Relaxed surfaces of HgSb2 (I4122)

Miller indices refer to the conventional cell with roughly a = 8.6 Å, c = 5.0 Å. A slab's termination, or an adsorbate's site, needn't be the most stable one. Unless it was free, the lattice is the bulk crystal's, which may come from another functional.

A (110) slab (6 Hg and 12 Sb atoms), relaxed in r2SCAN+rVV10 with the first 9 atoms held:
18
Lattice="5.1525 0 0 2.5762 6.0621 0 0 0 30.6968" pbc="T T F"
Sb 3.22 1.262 11.433
Sb 4.508 4.801 11.433
Hg 0 0 13.202
Sb 1.932 1.262 14.972
Sb 5.797 4.801 14.972
Hg 3.864 3.031 16.233
Sb 0.644 1.262 17.495
Sb 7.085 4.801 17.495
Hg 2.576 0 19.264
Hg 2.576 0 7.786
Sb 4.68 1.361 8.94
Sb 3.049 4.701 8.94
Hg 1.288 3.031 10.631
Sb 4.519 1.277 20.938
Sb 3.209 4.786 20.938
Hg 1.288 3.031 22.848
Sb 3.308 1.216 23.487
Sb 4.421 4.846 23.487

A (101) slab (16 Hg and 32 Sb atoms), relaxed in r2SCAN+rVV10 with the first 26 atoms held:
48
Lattice="8.5731 0 0 0 10.0023 0 0 0 31.945" pbc="T T F"
Sb 2.143 2.63 11.556
Sb 6.43 7.631 11.556
Sb 0.359 4.823 11.741
Sb 4.646 9.824 11.741
Sb 6.43 2.015 11.926
Sb 2.143 7.016 11.926
Hg 4.287 3.318 13.397
Hg 0 8.319 13.397
Sb 8.214 1.149 13.949
Sb 3.927 6.15 13.949
Hg 0 3.981 14.501
Hg 4.287 8.982 14.501
Sb 6.43 0.283 15.973
Sb 2.143 5.284 15.973
Sb 4.646 2.476 16.158
Sb 0.359 7.477 16.158
Sb 6.43 4.669 16.343
Sb 2.143 9.67 16.343
Hg 0 0.971 17.814
Hg 4.287 5.972 17.814
Sb 8.214 3.803 18.366
Sb 3.927 8.804 18.366
Hg 4.287 1.634 18.918
Hg 0 6.635 18.918
Sb 6.43 2.937 20.389
Sb 2.143 7.939 20.389
Sb 5.852 9.224 7.213
Sb 0.63 1.466 7.299
Sb 2.161 3.892 7.299
Sb 3.415 7.757 7.536
Hg 4.944 1.215 8.841
Hg 0.471 5.519 8.759
Sb 7.798 8.057 9.062
Sb 1.804 9.573 9.182
Sb 3.854 3.659 9.556
Hg 7.993 1.975 9.679
Hg 4.256 6.564 9.925
Sb 0.253 0.07 20.495
Sb 4.65 5.15 20.706
Sb 6.534 7.338 20.756
Sb 2.172 2.111 20.959
Hg 0.386 4.091 21.903
Hg 4.765 9.138 21.925
Sb 7.878 6.36 23.083
Sb 3.144 0.819 23.31
Hg 7.623 1.336 23.356
Hg 4.989 2.823 23.591
Sb 5.19 5.563 23.557
